Relaxed structures from a DFT study of interstitial F at the threading screw (c-type) dislocation in GaN (P63mc)

They can include metastable forms and reference structures, such as a clean host or a free molecule. Learned potentials proposed many of the starting structures, and made any amorphous part.

The defect in the dipole's cell (FGa336N336, net moment 0.8 μB), relaxed in r2SCAN:
673
Lattice="17.5781 -19.2567 2.5678 20.6375 19.2567 -2.5087 0 0 10.3674" pbc="T T T"
N 16.963 10.536 -1.321
N 23.31 10.571 -1.313
N 15.376 13.301 -1.348
N 24.898 13.331 -1.297
N 20.137 10.554 -1.239
N 18.548 13.311 -1.168
N 21.723 13.326 -1.156
N 23.297 16.093 -0.987
Ga 13.747 8.694 -0.899
Ga 26.518 8.734 -0.912
N 20.121 16.082 -0.931
Ga 15.345 11.445 -0.769
Ga 15.34 5.948 -0.653
Ga 24.895 6.018 -0.709
Ga 16.938 8.701 -0.673
Ga 23.32 8.739 -0.681
Ga 24.926 11.479 -0.742
Ga 20.131 8.718 -0.599
Ga 18.537 11.456 -0.603
Ga 21.73 11.473 -0.596
Ga 18.534 5.964 -0.513
Ga 21.721 5.983 -0.529
Ga 16.941 14.2 -0.535
Ga 23.326 14.222 -0.508
Ga 23.3 3.25 -0.376
Ga 20.132 14.211 -0.445
Ga 16.946 3.212 -0.331
Ga 20.131 3.227 -0.292
N 4.254 3.243 -0.249
Ga 18.526 16.952 -0.214
Ga 21.712 16.963 -0.215
Ga 12.197 0.461 0.018
Ga 15.38 0.465 -0.013
Ga 18.558 0.47 -0.005
Ga 21.718 0.484 -0.006
N 32.834 3.221 -0.014
N 7.498 3.232 0.061
N 9.266 0.387 0.233
Ga 2.64 2.289 0.234
Ga 23.37 -2.268 0.378
Ga 5.832 2.287 0.354
Ga 34.479 2.272 0.384
N 31.231 5.963 0.445
Ga 13.824 -2.285 0.475
N 9.052 5.953 0.509
N 28.244 -3.193 0.566
Ga 26.552 -2.261 0.633
Ga 31.293 2.27 0.645
N 29.598 3.199 0.583
N 10.619 8.708 0.713
N 29.655 8.729 0.711
Ga 24.973 -5.02 0.801
N 8.95 -3.147 0.769
N 10.74 3.215 0.811
Ga 32.877 5.023 0.829
N 29.787 -5.957 0.86
N 7.432 -5.925 0.908
Ga 12.244 -5.025 0.898
Ga 10.635 -2.244 0.932
Ga 9.052 2.385 0.874
Ga 7.394 5.032 0.877
N 28.06 5.963 0.887
N 12.22 5.947 0.98
N 26.482 8.732 1.043
Ga 10.651 -7.772 1.126
Ga 26.563 -7.787 1.104
N 13.79 8.7 1.056
Ga 28.136 -5.021 1.241
N 24.893 5.961 1.244
Ga 8.984 7.779 1.161
N 15.384 11.449 1.183
N 24.898 11.497 1.213
N 5.817 -3.164 1.312
N 31.353 -3.167 1.251
N 26.492 3.173 1.269
Ga 29.711 5.025 1.267
N 15.368 5.922 1.303
N 16.959 8.691 1.281
N 23.307 8.725 1.272
N 18.55 11.463 1.349
Ga 9.065 -4.985 1.353
N 13.798 3.138 1.438
Ga 10.581 5.024 1.397
N 18.545 5.935 1.442
N 21.722 5.951 1.425
N 20.133 8.708 1.354
N 21.723 11.482 1.357
N 16.976 14.219 1.417
N 23.31 14.252 1.446
Ga 7.479 -7.77 1.482
Ga 29.735 -7.8 1.481
Ga 28.113 7.803 1.514
N 20.138 14.234 1.508
N 34.523 -3.18 1.561
N 29.589 -0.327 1.558
N 28.253 0.33 1.564
N 16.967 3.166 1.626
N 23.323 3.185 1.58
Ga 12.16 7.786 1.551
N 7.166 -0.371 1.661
N 20.146 3.18 1.664
Ga 13.754 10.534 1.675
Ga 26.523 10.566 1.699
N 18.552 16.988 1.738
N 21.718 17 1.739
Ga 31.325 -5.06 1.75
Ga 5.88 -5.031 1.778
Ga 29.68 -2.329 1.769
N 4.17 -0.391 1.807
Ga 28.166 2.332 1.782
Ga 26.523 5.064 1.773
Ga 24.926 7.817 1.824
Ga 7.4 -2.253 1.885
N 1.031 -0.411 1.861
N 32.884 -0.403 1.892
N 36.075 -0.418 1.938
N 15.411 0.394 1.943
N 24.962 0.409 1.902
Ga 13.748 5.026 1.873
Ga 15.344 7.781 1.85
Ga 16.948 10.528 1.909
Ga 23.333 10.562 1.918
Ga 15.366 13.261 1.881
Ga 24.932 13.318 1.931
N 12.251 0.29 1.973
N 18.583 0.418 1.951
N 21.766 0.425 1.952
Ga 18.541 7.791 1.998
Ga 21.734 7.806 1.989
Ga 20.14 10.546 1.992
Ga 12.227 2.219 2.053
Ga 16.945 5.041 2.096
Ga 23.33 5.062 2.056
Ga 18.547 13.282 2.062
Ga 21.737 13.301 2.074
Ga 4.255 -2.28 2.188
Ga 32.914 -2.309 2.217
Ga 24.933 2.315 2.232
N 2.623 2.351 2.19
Ga 20.139 5.052 2.15
Ga 23.329 16.056 2.24
N 15.412 -16.026 2.303
N 18.619 -16.021 2.251
N 17.014 -2.339 2.271
N 20.204 -2.328 2.253
N 23.407 -2.326 2.337
Ga 8.808 0.343 2.308
Ga 15.377 2.287 2.314
N 34.443 2.333 2.344
N 5.808 2.381 2.303
Ga 20.137 16.038 2.297
N 13.836 -2.363 2.426
Ga 18.557 2.299 2.387
Ga 21.743 2.31 2.374
N 17.005 -13.289 2.497
N 20.215 -13.283 2.51
N 18.612 -5.073 2.48
N 21.811 -5.065 2.535
N 13.794 -13.292 2.638
N 18.609 -10.55 2.602
N 17.01 -7.816 2.623
N 20.213 -7.808 2.616
N 15.418 -5.083 2.575
N 26.637 -2.367 2.605
Ga 2.609 0.462 2.593
Ga 5.722 0.475 2.584
N 31.212 2.373 2.616
N 23.428 -13.286 2.695
N 15.403 -10.555 2.673
N 21.817 -10.545 2.687
Ga 13.844 -0.461 2.748
Ga 17.001 -0.455 2.692
Ga 26.526 -0.471 2.697
Ga 20.174 -0.446 2.691
Ga 23.355 -0.434 2.712
Ga 34.489 0.439 2.706
Ga 31.322 0.474 2.693
Ga 37.666 0.452 2.676
Ga 17.027 -16.973 2.804
N 13.812 -7.819 2.783
N 23.414 -7.8 2.764
N 12.232 -5.093 2.85
N 25.01 -5.054 2.757
N 8.965 2.27 2.829
N 7.422 5.061 2.83
N 32.842 5.06 2.785
N 12.199 -10.541 2.891
N 25.018 -10.545 2.927
N 10.68 -2.422 2.891
Ga 18.611 -3.204 2.971
Ga 21.795 -3.192 3.01
Ga 4.206 3.214 2.977
Ga 15.422 -14.225 3.117
Ga 18.611 -14.22 3.058
Ga 21.796 -14.218 3.148
N 10.609 -7.773 3.083
N 26.607 -7.786 3.06
Ga 15.441 -3.213 3.059
Ga 10.719 -0.536 3.104
N 9.03 7.768 3.119
Ga 17.016 -11.472 3.23
Ga 20.202 -11.465 3.239
Ga 17.025 -5.964 3.197
Ga 20.206 -5.954 3.181
N 28.216 -5.031 3.202
Ga 24.988 -3.174 3.199
Ga 32.861 3.177 3.214
N 29.633 5.037 3.228
Ga 15.429 -8.723 3.332
Ga 18.613 -8.714 3.253
Ga 21.796 -8.708 3.327
Ga 23.387 -5.945 3.32
N 9.011 -4.992 3.314
Ga 7.379 3.18 3.273
Ga 13.827 -11.472 3.372
Ga 23.385 -11.465 3.408
N 7.433 -7.755 3.44
N 29.785 -7.793 3.438
Ga 13.852 -5.977 3.373
Ga 12.302 -3.243 3.356
N 10.625 4.972 3.359
N 12.202 7.753 3.509
N 28.067 7.8 3.47
Ga 12.238 -8.708 3.555
Ga 24.976 -8.707 3.552
Ga 26.56 -5.941 3.639
N 13.788 10.528 3.63
Ga 10.65 -11.469 3.657
Ga 10.656 -5.936 3.714
N 31.402 -5.061 3.7
N 5.846 -4.98 3.736
N 29.919 -2.327 3.677
N 27.926 2.328 3.69
N 26.447 5.067 3.723
Ga 8.978 5.925 3.734
Ga 31.289 5.944 3.671
N 26.488 10.567 3.654
Ga 28.2 -3.214 3.822
N 7.432 -2.171 3.844
Ga 29.645 3.217 3.838
N 13.793 4.986 3.83
N 15.374 7.764 3.805
N 24.889 7.814 3.777
N 15.377 13.3 3.834
Ga 9.063 -8.696 3.883
Ga 28.147 -8.714 3.895
N 21.72 7.798 3.942
Ga 10.569 8.696 3.94
Ga 29.703 8.719 3.938
N 16.964 10.536 3.862
N 20.138 10.553 3.945
N 23.311 10.568 3.871
N 24.898 13.33 3.887
Ga 9.082 -3.167 3.974
N 12.24 2.176 3.999
Ga 10.564 3.137 4.002
N 16.962 5.012 4.05
N 23.296 5.043 4.007
N 18.549 7.781 3.951
N 18.548 13.311 4.016
N 21.724 13.325 4.028
Ga 29.744 -5.971 4.09
Ga 7.48 -5.931 4.136
N 4.259 -2.233 4.144
N 20.133 5.028 4.103
Ga 28.104 5.977 4.117
N 32.988 -2.282 4.166
N 24.859 2.286 4.182
Ga 12.151 5.93 4.207
N 23.297 16.093 4.197
N 15.379 2.246 4.268
N 18.552 2.264 4.341
N 21.717 2.275 4.326
Ga 13.747 8.694 4.285
Ga 26.52 8.731 4.272
N 20.12 16.082 4.252
Ga 15.345 11.446 4.412
Ga 24.926 11.477 4.441
Ga 31.377 -3.284 4.492
Ga 5.901 -3.177 4.537
N 2.654 0.502 4.545
N 5.854 0.537 4.517
Ga 26.471 3.288 4.51
Ga 15.34 5.948 4.53
Ga 24.906 6.002 4.473
Ga 16.939 8.7 4.51
Ga 23.323 8.733 4.502
N 16.974 -0.493 4.647
N 20.154 -0.484 4.644
N 26.392 -0.47 4.637
N 31.445 0.467 4.633
N 37.69 0.491 4.629
Ga 20.132 8.717 4.584
Ga 18.537 11.456 4.58
Ga 21.731 11.471 4.587
Ga 16.94 14.2 4.647
Ga 29.868 -0.597 4.66
N 13.776 -0.511 4.704
N 23.309 -0.477 4.663
N 34.534 0.482 4.657
Ga 27.972 0.597 4.669
Ga 13.74 3.198 4.661
Ga 18.536 5.963 4.671
Ga 21.725 5.98 4.655
Ga 20.132 14.21 4.738
Ga 23.326 14.221 4.675
N 17.009 -16.92 4.761
Ga 34.537 -3.241 4.787
Ga 23.312 3.247 4.807
N 18.599 -3.229 4.926
Ga 7.511 -0.403 4.9
N 4.253 3.243 4.934
Ga 16.948 3.212 4.853
Ga 20.135 3.226 4.892
N 18.606 -14.175 5.012
N 15.393 -3.235 5.015
N 21.805 -3.223 4.967
Ga 4.266 -0.449 5.041
Ga 18.525 16.953 4.968
Ga 21.711 16.963 4.968
N 15.405 -14.185 5.072
N 21.803 -14.165 5.102
N 20.213 -5.965 5.135
Ga 1.071 -0.463 5.09
Ga 32.965 -0.517 5.123
N 10.466 -0.407 5.085
Ga 24.878 0.521 5.132
N 17.006 -11.445 5.184
N 20.21 -11.437 5.193
N 18.611 -8.705 5.206
N 17.006 -5.97 5.151
N 25.02 -3.215 5.159
Ga 36.115 -0.479 5.166
Ga 12.198 0.461 5.202
Ga 15.382 0.465 5.171
Ga 18.563 0.47 5.179
Ga 21.731 0.485 5.179
N 7.498 3.232 5.244
N 32.828 3.218 5.173
N 13.802 -11.451 5.327
N 15.404 -8.71 5.286
N 21.817 -8.703 5.281
N 13.797 -5.966 5.33
N 23.422 -5.961 5.277
N 12.168 -3.208 5.319
N 23.412 -11.447 5.362
N 9.266 0.387 5.416
Ga 2.639 2.289 5.417
Ga 15.419 -16.062 5.53
Ga 18.606 -16.05 5.48
N 12.2 -8.705 5.511
N 25.017 -8.715 5.509
Ga 17.005 -2.286 5.5
Ga 20.191 -2.28 5.481
Ga 5.831 2.287 5.538
N 10.608 -11.465 5.613
N 26.622 -5.957 5.597
Ga 23.377 -2.262 5.559
Ga 34.472 2.265 5.566
N 31.228 5.96 5.63
Ga 17.012 -13.304 5.726
Ga 20.195 -13.295 5.739
N 10.592 -5.937 5.674
Ga 18.609 -5.037 5.709
Ga 13.825 -2.285 5.658
N 9.052 5.953 5.693
Ga 18.607 -10.546 5.833
N 9.021 -8.699 5.839
Ga 20.203 -7.788 5.846
Ga 15.425 -5.041 5.806
Ga 21.796 -5.029 5.764
N 28.249 -3.188 5.759
Ga 26.561 -2.242 5.816
Ga 31.285 2.249 5.826
N 29.594 3.194 5.776
Ga 13.827 -13.311 5.866
Ga 23.378 -13.3 5.921
Ga 15.421 -10.552 5.903
Ga 21.793 -10.542 5.916
N 28.196 -8.728 5.852
Ga 17.017 -7.795 5.854
N 10.618 8.707 5.896
N 29.655 8.729 5.894
Ga 13.832 -7.794 6.013
Ga 23.389 -7.785 5.993
N 29.786 -5.96 6.044
Ga 24.977 -5.017 5.986
N 8.95 -3.147 5.953
N 10.74 3.215 5.994
Ga 32.873 5.019 6.014
Ga 12.238 -10.548 6.119
N 7.432 -5.925 6.092
Ga 12.244 -5.025 6.082
Ga 10.636 -2.244 6.115
Ga 9.052 2.385 6.057
Ga 7.394 5.032 6.061
N 28.062 5.964 6.071
Ga 24.978 -10.553 6.154
N 12.219 5.946 6.164
N 13.79 8.697 6.24
N 26.483 8.733 6.227
Ga 10.651 -7.772 6.309
Ga 26.564 -7.785 6.287
Ga 8.984 7.779 6.345
Ga 28.142 -5.011 6.428
N 31.351 -3.171 6.443
N 24.893 5.962 6.426
N 15.389 11.438 6.365
N 24.899 11.497 6.396
Ga 9.065 -4.986 6.536
N 5.817 -3.164 6.496
N 26.495 3.176 6.46
Ga 29.706 5.015 6.454
N 15.368 5.921 6.487
N 16.96 8.687 6.464
N 20.134 8.707 6.537
N 23.307 8.725 6.455
N 18.552 11.461 6.533
N 21.723 11.481 6.54
N 13.798 3.137 6.622
Ga 10.581 5.023 6.581
N 18.546 5.934 6.625
N 21.722 5.95 6.609
N 16.979 14.216 6.601
N 23.311 14.252 6.63
Ga 7.479 -7.771 6.666
Ga 29.735 -7.8 6.665
N 34.521 -3.179 6.744
N 29.606 -0.32 6.723
N 28.239 0.329 6.723
Ga 12.16 7.785 6.735
Ga 28.113 7.803 6.697
N 20.14 14.234 6.691
N 7.166 -0.371 6.845
N 16.968 3.165 6.809
N 20.147 3.179 6.848
N 23.325 3.185 6.763
Ga 31.324 -5.057 6.923
Ga 29.716 -2.255 6.913
Ga 28.133 2.261 6.926
Ga 26.524 5.061 6.946
Ga 13.755 10.531 6.858
Ga 26.523 10.566 6.882
N 18.559 16.988 6.921
N 21.721 17 6.922
Ga 5.88 -5.031 6.961
N 1.029 -0.411 7.044
N 4.169 -0.391 6.991
Ga 15.344 7.78 7.034
Ga 24.926 7.815 7.005
Ga 7.4 -2.253 7.068
N 32.862 -0.403 7.086
N 36.07 -0.418 7.122
N 15.412 0.394 7.126
N 18.585 0.417 7.135
N 21.771 0.424 7.136
N 24.982 0.409 7.095
Ga 13.748 5.026 7.056
Ga 16.952 10.522 7.093
Ga 23.334 10.562 7.101
Ga 15.378 13.243 7.066
Ga 24.933 13.318 7.114
N 12.251 0.29 7.157
Ga 12.227 2.219 7.237
Ga 23.332 5.062 7.237
Ga 18.542 7.789 7.182
Ga 21.735 7.806 7.172
Ga 20.142 10.544 7.175
Ga 18.551 13.279 7.245
Ga 16.945 5.04 7.279
Ga 20.14 5.051 7.334
Ga 21.739 13.3 7.257
N 18.617 -16.022 7.435
Ga 4.255 -2.28 7.372
N 20.207 -2.328 7.437
Ga 32.911 -2.308 7.398
Ga 24.937 2.313 7.413
N 2.622 2.351 7.373
Ga 23.331 16.055 7.424
N 15.407 -16.029 7.487
N 17.015 -2.339 7.454
N 23.412 -2.327 7.518
Ga 8.807 0.343 7.492
Ga 15.377 2.286 7.498
N 34.438 2.334 7.525
N 5.807 2.381 7.487
Ga 20.142 16.037 7.48
N 13.837 -2.363 7.61
Ga 18.558 2.299 7.57
Ga 21.745 2.309 7.556
N 17.004 -13.29 7.681
N 20.214 -13.283 7.694
N 18.613 -5.073 7.663
N 21.813 -5.064 7.719
N 13.792 -13.293 7.823
N 18.609 -10.55 7.786
N 17.01 -7.816 7.807
N 20.213 -7.808 7.8
N 15.418 -5.083 7.759
N 26.652 -2.344 7.8
Ga 2.608 0.462 7.776
Ga 5.722 0.474 7.768
N 31.198 2.35 7.809
N 23.427 -13.286 7.879
N 15.403 -10.556 7.857
N 21.817 -10.544 7.871
N 23.416 -7.798 7.948
N 25.015 -5.046 7.941
Ga 13.844 -0.462 7.931
Ga 17.002 -0.455 7.876
Ga 20.178 -0.447 7.873
Ga 23.368 -0.434 7.882
Ga 26.606 -0.433 7.855
Ga 31.24 0.437 7.852
Ga 34.476 0.439 7.876
Ga 37.662 0.452 7.858
Ga 17.024 -16.974 7.988
N 13.812 -7.819 7.967
N 12.232 -5.093 8.034
N 8.964 2.27 8.013
N 7.422 5.061 8.014
N 32.837 5.053 7.969
N 12.199 -10.542 8.075
N 25.018 -10.544 8.111
N 10.681 -2.422 8.075
Ga 18.61 -14.221 8.242
N 26.608 -7.784 8.244
Ga 15.442 -3.213 8.243
Ga 18.613 -3.204 8.154
Ga 21.8 -3.19 8.193
Ga 4.205 3.213 8.161
Ga 15.419 -14.228 8.301
Ga 21.796 -14.218 8.332
N 10.61 -7.773 8.267
Ga 10.719 -0.536 8.287
N 9.03 7.768 8.303
Ga 17.016 -11.473 8.414
Ga 20.202 -11.465 8.423
Ga 18.613 -8.714 8.436
Ga 17.026 -5.964 8.38
Ga 20.207 -5.953 8.364
N 28.223 -5.029 8.389
Ga 25.001 -3.161 8.377
Ga 32.848 3.164 8.391
N 29.626 5.036 8.415
Ga 15.429 -8.724 8.515
Ga 21.797 -8.706 8.51
Ga 23.391 -5.94 8.503
N 9.011 -4.992 8.497
Ga 12.303 -3.243 8.54
Ga 7.379 3.18 8.457
N 10.625 4.972 8.542
Ga 13.826 -11.473 8.556
Ga 23.385 -11.465 8.592
N 7.433 -7.755 8.623
N 29.785 -7.798 8.621
Ga 13.852 -5.978 8.557
Ga 12.238 -8.709 8.739
Ga 24.977 -8.706 8.735
N 12.201 7.753 8.693
N 28.066 7.805 8.654
Ga 10.648 -11.471 8.84
Ga 26.564 -5.937 8.82
N 13.788 10.528 8.813
N 26.487 10.569 8.838
Ga 10.656 -5.936 8.898
N 31.416 -5.095 8.875
N 5.847 -4.98 8.92
N 29.968 -2.353 8.881
N 27.88 2.352 8.895
N 26.434 5.099 8.898
Ga 8.978 5.925 8.917
Ga 31.286 5.94 8.853
Ga 28.225 -3.205 8.986
N 7.432 -2.171 9.027
Ga 29.622 3.209 9.003
N 13.792 4.986 9.014
N 15.373 7.764 8.989
N 24.884 7.825 8.959
Ga 9.064 -8.696 9.066
Ga 28.147 -8.715 9.079
F 28.909 -0.012 9.065
N 18.548 7.781 9.134
N 21.719 7.799 9.125
Ga 10.569 8.696 9.124
Ga 29.703 8.72 9.121
Ga 9.082 -3.167 9.157
N 12.24 2.176 9.182
Ga 10.564 3.137 9.186
N 16.961 5.012 9.233
N 23.293 5.046 9.192
Ga 29.746 -5.978 9.272
Ga 7.48 -5.931 9.319
N 4.26 -2.233 9.327
N 20.131 5.028 9.287
Ga 28.103 5.983 9.299
N 33.002 -2.285 9.353
N 24.846 2.288 9.368
Ga 12.151 5.93 9.391
N 15.378 2.246 9.451
N 18.549 2.264 9.524
N 21.711 2.274 9.51
Ga 31.42 -3.344 9.666
Ga 5.902 -3.177 9.72
N 2.656 0.503 9.728
N 5.855 0.537 9.7
Ga 26.43 3.347 9.685
N 16.971 -0.494 9.83
N 20.146 -0.486 9.827
N 23.284 -0.49 9.836
N 26.377 -0.473 9.824
N 31.461 0.473 9.82
N 34.559 0.495 9.831
N 37.698 0.493 9.812
Ga 13.739 3.198 9.845
N 17.006 -16.92 9.945
N 13.774 -0.511 9.887
Ga 34.549 -3.245 9.972
N 18.596 -3.23 10.109
N 21.8 -3.226 10.15
Ga 30.174 -0.836 10.089
Ga 7.511 -0.403 10.083
Ga 27.668 0.836 10.099
N 18.605 -14.176 10.196
N 15.392 -3.236 10.199
Ga 4.268 -0.45 10.225
N 15.403 -14.186 10.256
N 21.803 -14.165 10.286
N 17.005 -5.971 10.335
N 20.212 -5.966 10.318
N 25.013 -3.216 10.339
Ga 1.076 -0.463 10.273
Ga 33.014 -0.502 10.297
Ga 36.128 -0.479 10.348
N 10.466 -0.407 10.268
Ga 24.829 0.506 10.306
N 17.006 -11.446 10.367
N 20.209 -11.438 10.376
N 18.61 -8.706 10.389
N 13.801 -11.454 10.511
N 23.412 -11.447 10.546
N 15.404 -8.711 10.47
N 21.816 -8.704 10.464
N 13.796 -5.967 10.513
N 23.42 -5.962 10.46
N 12.167 -3.208 10.503
Ga 15.414 -16.064 10.712
Ga 18.604 -16.05 10.663
N 12.199 -8.706 10.695
N 25.016 -8.716 10.692
Ga 17.004 -2.286 10.683
Ga 20.188 -2.281 10.665
N 10.607 -11.466 10.797
N 26.618 -5.959 10.779
Ga 17.01 -13.305 10.909
Ga 20.195 -13.296 10.923
N 10.592 -5.937 10.857
Ga 18.608 -5.038 10.893
Ga 21.793 -5.032 10.948
Ga 13.823 -13.315 11.048
Ga 18.606 -10.547 11.016
N 9.021 -8.699 11.022
N 28.195 -8.727 11.036
Ga 17.016 -7.796 11.037
Ga 20.202 -7.789 11.03
Ga 15.425 -5.041 10.99
Ga 23.377 -13.301 11.105
Ga 15.42 -10.554 11.087
Ga 21.792 -10.543 11.1
Ga 13.832 -7.795 11.197
Ga 23.388 -7.786 11.177
Ga 24.977 -10.553 11.338
Ga 12.237 -10.55 11.302
